Relaxed crystal structures

DySe (Fm-3m), relaxed in r2SCAN:
{"group": "Fm-3m", "cell": {"a": 5.732}, "sites": [["Dy", "4a", 0, 0, 0], ["Se", "4b", 0.5, 0.5, 0.5]]}

LaBi (Fm-3m), relaxed in r2SCAN:
{"group": "Fm-3m", "cell": {"a": 6.662}, "sites": [["La", "4a", 0, 0, 0], ["Bi", "4b", 0.5, 0.5, 0.5]]}

LaSe (Fm-3m), relaxed in r2SCAN:
{"group": "Fm-3m", "cell": {"a": 6.106}, "sites": [["La", "4a", 0, 0, 0], ["Se", "4b", 0.5, 0.5, 0.5]]}
